Relaxed structures: amorphous Fe48Ni26P16B10

A learned potential made each cell by melting and quenching, and DFT then relaxed it at 0 K.

A cell of the glass, with its volume free (10 B, 48 Fe, 26 Ni and 16 P atoms), relaxed in r2SCAN:
100
Lattice="10.3279 0 0 0 10.3279 0 0 0 10.3279" pbc="T T T"
Fe 4.365 2.672 0.016
Fe 9.138 5.48 0.106
Fe 10.144 8.622 0.236
B 5.88 9.785 0.447
B 0.644 0.563 0.59
Fe 2.753 0.802 0.558
P 4.791 4.895 0.592
B 5.909 8.08 0.601
B 1.969 8.039 0.922
Fe 3.939 8.92 1.042
Fe 7.786 7.636 1.247
Fe 9.168 1.949 1.3
Ni 6.856 2.673 1.337
Ni 2.691 4.169 1.258
Ni 0.911 6.456 1.345
Fe 7.776 10.148 1.511
Fe 5.155 0.944 1.637
Fe 7.282 5.004 1.676
B 9.859 10.323 1.747
Fe 10.208 4.124 1.81
Ni 5.19 6.717 1.826
Ni 1.392 9.588 2.073
Fe 1.09 1.9 2.15
P 3.292 2.057 2.422
P 9.31 6.431 2.404
Ni 4.859 3.625 2.457
Fe 5.939 9.051 2.516
Fe 2.669 7.622 2.759
Ni 9.432 8.724 2.902
P 8.307 3.012 3.038
Fe 3.667 9.9 3.285
Fe 3.792 5.764 3.498
Ni 9.147 0.826 3.583
Fe 6.628 1.443 3.578
Fe 7.007 7.052 3.574
B 4.731 7.693 3.584
Ni 2.444 3.671 3.718
Fe 1.2 5.789 3.79
Ni 8.739 4.922 3.873
Ni 0.102 3.09 4.034
P 7.618 9.521 3.974
P 1.039 8.271 4.138
Ni 1.886 1.348 4.318
Fe 6.441 4.024 4.312
Fe 4.526 1.921 4.446
Ni 9.52 7.019 4.634
P 4.255 4.098 4.901
Fe 5.402 9.151 5.004
Fe 3.217 7.899 5.135
Fe 5.394 6.223 5.304
P 3.345 0.223 5.43
P 10.231 1.393 5.423
Fe 8.382 2.854 5.406
P 7.712 6.093 5.531
Ni 10.061 9.453 5.464
B 6.351 2.255 5.619
Ni 7.521 0.516 5.759
Fe 0.17 4.742 5.787
Fe 2.765 5.53 5.761
Ni 7.787 8.348 5.812
Fe 2.124 3.245 6.247
Fe 0.859 7.186 6.269
Ni 1.535 0.745 6.652
Fe 5.047 1.055 6.733
Ni 6.824 4.655 6.861
P 4.795 7.712 6.913
Fe 4.739 3.475 7.047
B 1.498 5.525 7.339
Ni 9.073 6.149 7.264
Ni 6.119 9.442 7.434
Fe 3.479 9.562 7.397
Ni 7.102 2.261 7.547
P 8.694 3.878 7.512
P 1.261 8.945 7.484
Ni 9.686 1.851 7.584
Ni 6.791 7.026 7.658
P 8.046 0.184 7.847
Ni 2.844 7.078 7.767
Ni 9.425 8.765 7.91
B 1.284 2.418 8.016
Ni 3.157 1.888 8.334
Fe 0.337 4.231 8.29
Fe 4.825 5.639 8.259
B 5.269 2.101 8.55
Fe 2.77 4.397 8.622
Fe 1.159 0.41 8.93
Fe 0.665 6.773 8.929
P 8.521 7.165 9.158
Fe 4.849 8.128 9.171
Fe 4.547 0.223 9.345
Fe 6.348 3.852 9.382
Fe 2.379 8.819 9.522
Fe 7.33 8.998 9.515
Fe 8.692 3.145 9.698
Fe 9.228 0.425 9.789
Fe 6.763 1.191 9.806
Fe 6.456 6.274 10.01
Fe 0.963 2.523 10.071
P 1.113 4.85 10.273
Fe 3.18 6.483 10.3

A cell of the glass, with its volume free (10 B, 48 Fe, 26 Ni and 16 P atoms), relaxed in r2SCAN:
100
Lattice="10.3306 0 0 0 10.3306 0 0 0 10.3306" pbc="T T T"
Ni 9.887 6.965 0.024
Ni 8.585 4.729 0.121
P 8.392 8.525 0.076
Fe 5.948 8.82 0.364
Fe 10.292 0.022 0.492
Ni 5.221 6.167 0.747
P 5.714 3.977 0.859
Ni 2.328 3.461 1.222
P 3.088 5.457 1.162
Ni 5.935 0.906 1.344
Fe 0.46 5.103 1.255
Fe 2.156 9.628 1.41
Ni 10.154 2.791 1.572
Ni 7.536 2.994 1.598
Ni 7.794 6.795 1.555
Ni 1.86 7.191 1.644
B 4.34 9.644 1.716
P 1.463 1.363 1.836
Fe 7.81 9.545 1.923
Fe 9.891 8.363 2.241
P 8.59 4.823 2.296
Ni 3.636 1.159 2.366
P 5.662 7.656 2.382
Fe 9.832 0.608 2.844
P 7.48 1.26 2.963
Fe 6.194 5.17 2.972
Ni 3.967 6.297 2.981
Fe 5.514 2.551 3.332
Fe 1.758 5.22 3.257
Fe 3.346 8.698 3.396
Fe 5.539 9.768 3.386
Fe 1.69 2.66 3.583
Ni 10.046 3.965 3.741
P 1.291 7.483 3.698
Fe 9.311 6.398 3.792
Fe 7.393 7.789 3.806
Fe 1.807 0.29 4.069
Fe 7.695 3.678 4.167
B 3.667 1.646 4.33
Fe 3.66 3.902 4.301
Ni 8.054 9.917 4.371
Fe 10.124 9.075 4.636
B 5.364 0.911 4.77
B 4.753 5.623 4.765
Ni 5.062 7.588 4.783
B 5.69 4.107 4.915
Ni 9.868 1.408 5.049
Ni 7.189 1.598 5.15
Fe 6.885 5.803 5.235
P 1.32 4.144 5.335
Fe 2.75 6.088 5.383
Ni 2.012 8.542 5.51
Fe 3.877 10.166 5.595
Fe 0.377 6.708 5.709
Ni 2.392 2.092 5.882
Fe 4.845 2.473 5.888
Fe 9.206 4.818 5.856
Fe 6.25 9.393 5.893
Fe 8.382 7.717 6.047
Fe 1.046 0.124 6.687
P 8.614 2.232 6.721
Fe 6.863 3.685 6.708
B 10.28 8.547 6.737
Fe 8.772 10.2 6.731
Ni 4.579 4.99 6.757
Ni 0.39 2.868 6.86
Fe 3.85 7.55 6.894
Ni 6.133 7.194 7.128
B 2.876 9.388 7.192
Fe 6.366 1.037 7.328
Ni 1.042 5.08 7.416
P 7.68 5.733 7.374
B 2.884 5.779 7.647
Fe 1.65 7.623 7.819
Fe 3.601 1.111 7.863
Fe 9.623 6.698 7.906
B 1.635 1.823 7.997
P 5.012 3.121 8
Fe 8.93 4.004 8.196
Fe 4.742 9.341 8.18
Fe 7.214 9.083 8.319
Fe 9.946 1.227 8.477
Fe 2.846 3.719 8.465
Ni 9.855 9.009 8.702
Fe 1.929 9.963 8.899
Fe 6.038 4.928 9
P 5.27 7.231 9.113
B 10.245 5.264 9.304
Fe 6.905 2.721 9.357
Fe 0.654 3.368 9.438
Ni 7.47 6.812 9.368
P 5.861 0.616 9.466
Fe 1.881 5.845 9.61
Fe 8.036 0.376 9.917
Fe 2.163 1.648 10.038
Ni 4.478 2.52 10.146
Ni 3.467 7.923 10.104
P 1.268 8.213 10.116
P 8.958 2.449 10.157
Fe 3.925 0.077 10.293

A cell of the glass, with its volume free (10 B, 48 Fe, 26 Ni and 16 P atoms), relaxed in r2SCAN:
100
Lattice="10.2904 0 0 0 10.2904 0 0 0 10.2904" pbc="T T T"
P 6.094 0.119 0.234
Fe 9.374 0.814 0.316
Fe 7.118 2.151 0.334
Fe 2.595 8.232 0.292
Fe 8.637 7.397 0.421
Fe 9.193 3.607 0.54
Fe 4.766 6.644 0.509
Fe 5.816 4.254 0.786
Ni 0.188 5.868 1.016
Ni 0.175 8.782 1.054
Ni 7.9 9.631 1.304
Ni 3.761 2.465 1.431
Fe 1.658 3.836 1.384
Fe 4.105 9.924 1.62
Fe 1.823 0.672 1.674
P 0.113 2.164 1.836
B 4.005 4.576 1.829
Fe 2.704 6.162 1.88
Ni 7.955 5.516 1.971
B 3.958 7.765 2.024
Fe 6.074 1.045 2.255
P 7.346 3.393 2.269
Fe 6.008 8.435 2.317
Ni 8.417 1.561 2.528
Fe 2.094 8.635 2.593
P 0.534 7.166 2.756
Ni 8.783 7.949 2.809
Ni 5.098 6.06 2.939
Fe 5.293 3.426 3.037
Fe 10.135 10.255 3.019
Fe 9.505 3.808 3.18
Ni 1.058 5.162 3.303
Fe 3.991 1.344 3.566
Fe 1.483 2.274 3.638
Fe 3.094 4.127 3.721
P 7.216 6.754 3.704
Ni 7.572 9.904 3.757
B 5.527 10.058 3.793
Fe 3.978 8.434 3.989
P 2.336 10.262 4.026
Fe 7.13 4.452 4.349
Fe 9.399 6.056 4.392
Fe 6.572 1.856 4.487
Ni 0.257 8.286 4.637
P 4.177 6.006 4.869
Fe 9.173 1.944 4.983
Fe 6.038 8.263 4.967
P 4.654 3.002 5.125
Fe 1.864 6.407 5.293
P 9.112 9.86 5.302
Ni 0.778 0.412 5.398
Fe 1.005 3.929 5.429
P 9.065 4.175 5.484
Fe 4.612 10.256 5.681
Ni 2.782 1.957 5.781
Fe 8.225 7.782 5.762
Ni 2.334 8.902 5.812
Ni 7.129 0.186 6.121
Ni 3.257 4.498 6.274
Ni 5.627 4.821 6.264
B 0.725 2.115 6.391
B 6.538 6.722 6.612
Fe 4.176 7.399 6.564
Fe 7.559 2.755 6.651
Ni 7.919 5.33 6.874
Fe 0.002 6.188 6.917
Fe 5.294 2.027 7.091
B 1.673 7.494 7.09
Fe 0.03 8.805 7.138
Fe 9.301 0.937 7.27
B 1.504 4.69 7.283
Fe 6.182 8.599 7.391
P 3.473 0.71 7.541
Fe 9.94 3.537 7.506
B 8.191 9.342 7.47
Ni 1.367 0.704 7.685
Fe 2.563 2.959 8.107
P 4.563 4.158 8.128
Ni 8.217 7.358 8.134
Ni 2.563 8.884 8.212
Ni 2.674 6.195 8.253
Fe 5.692 6.142 8.41
Ni 7.117 0.63 8.539
Fe 6.901 3.936 8.736
P 8.57 2.345 8.897
P 4.352 7.851 8.906
Ni 4.823 9.989 8.861
Fe 0.557 7.306 9.145
Fe 9.033 5.378 9.185
Fe 1.053 4.581 9.299
Ni 9.044 9.273 9.259
Fe 4.845 2.194 9.535
P 0.89 9.838 9.532
Fe 0.627 2.199 9.57
Ni 2.785 0.717 9.772
Fe 6.499 8.261 9.857
B 2.563 2.699 10.136
Fe 3.51 4.497 10.102
P 6.996 5.98 10.206
B 2.039 6.083 10.276

A cell of the glass, with its volume free (10 B, 48 Fe, 26 Ni and 16 P atoms), relaxed in r2SCAN:
100
Lattice="10.2707 0 0 0 10.2707 0 0 0 10.2707" pbc="T T T"
Fe 3.327 0.75 0.183
Ni 7.148 7.613 0.216
P 10.208 3.127 0.275
Fe 0.535 0.969 0.503
Ni 9.234 9.181 0.584
Fe 5.658 0.925 0.741
Ni 6.375 5.167 0.915
Ni 9.112 5.791 0.883
Fe 2.82 7.278 0.907
Fe 8.312 1.347 1.023
P 5.095 6.975 1.021
Fe 1.203 4.954 1.23
Fe 3.767 4.711 1.255
P 2.327 9.484 1.613
P 4.3 2.55 1.7
Fe 0.561 7.688 1.802
Ni 4.553 8.953 1.808
Ni 7.043 9.582 1.843
P 8.502 7.583 1.928
Fe 1.896 2.564 1.95
P 7.274 3.358 2.016
Ni 9.603 3.64 2.288
P 10.119 1.431 2.582
Fe 3.786 0.706 2.838
Ni 6.443 7.393 2.807
Ni 9.289 9.667 2.831
Ni 6.21 1.573 2.943
P 2.02 6.344 2.911
Ni 5.378 3.987 3.045
Fe 4.28 6.288 3.095
Fe 7.966 5.206 3.176
Ni 2.67 4.323 3.534
Fe 1.368 0.179 3.558
B 7.532 0.017 3.66
Fe 8.372 2.144 3.799
Ni 0.192 5.366 3.897
Fe 3.043 8.748 3.945
Ni 5.664 9.597 3.918
P 2.721 2.165 4.082
Fe 8.675 7.55 4.155
Fe 0.739 7.912 4.228
Fe 0.565 2.612 4.422
P 6.554 6.175 4.631
B 9.151 3.902 4.677
Fe 4.804 2.013 5.032
Fe 6.965 3.728 5.01
Fe 4.817 7.534 5.024
Ni 2.436 6.213 5.082
Fe 9.204 9.913 5.12
Fe 4.677 4.846 5.254
Fe 6.986 0.946 5.415
B 1.05 9.502 5.42
B 0.554 0.881 5.611
Fe 2.707 0.591 5.738
Fe 8.54 5.718 5.734
B 0.385 6.242 5.699
Fe 7.151 8.432 5.838
P 4.693 9.837 5.839
Fe 2.864 3.493 5.86
Fe 9.135 2.1 6.112
Fe 0.21 4.264 6.281
Ni 2.405 8.345 6.371
Ni 9.966 7.884 6.46
P 3.83 6.547 6.879
Fe 5.807 2.998 6.999
Fe 6.341 5.846 6.958
Ni 1.118 2.113 7.124
B 7.517 1.711 7.344
Fe 8.391 10.078 7.345
B 9.734 5.984 7.447
Fe 1.554 6.168 7.41
Ni 5.102 8.236 7.371
Fe 0.598 9.997 7.375
Ni 5.888 0.377 7.518
Fe 8.258 3.943 7.49
Fe 3.628 2.022 7.749
P 1.93 4 7.838
Fe 4.15 4.555 7.795
B 1.145 8.117 8.036
Fe 3.426 9.945 8.072
P 7.086 8.087 8.27
Fe 9.232 1.858 8.685
Ni 9.303 8.259 8.67
Fe 8.116 6.011 8.795
Ni 3.043 7.659 8.754
P 1.694 0.94 8.852
Ni 0.057 4.58 8.909
P 6.342 4.417 8.962
B 4.934 1.007 9.096
Ni 6.758 2.113 9.128
Ni 5.267 6.404 9.21
B 9.663 10.205 9.231
Fe 2.685 5.394 9.559
Fe 7.396 10.1 9.562
Fe 0.612 6.828 9.697
Fe 5.107 9.053 9.695
Fe 4.56 3.118 9.752
Fe 1.308 9.147 9.799
Fe 2.083 3.027 9.854
Ni 8.15 3.75 10.243
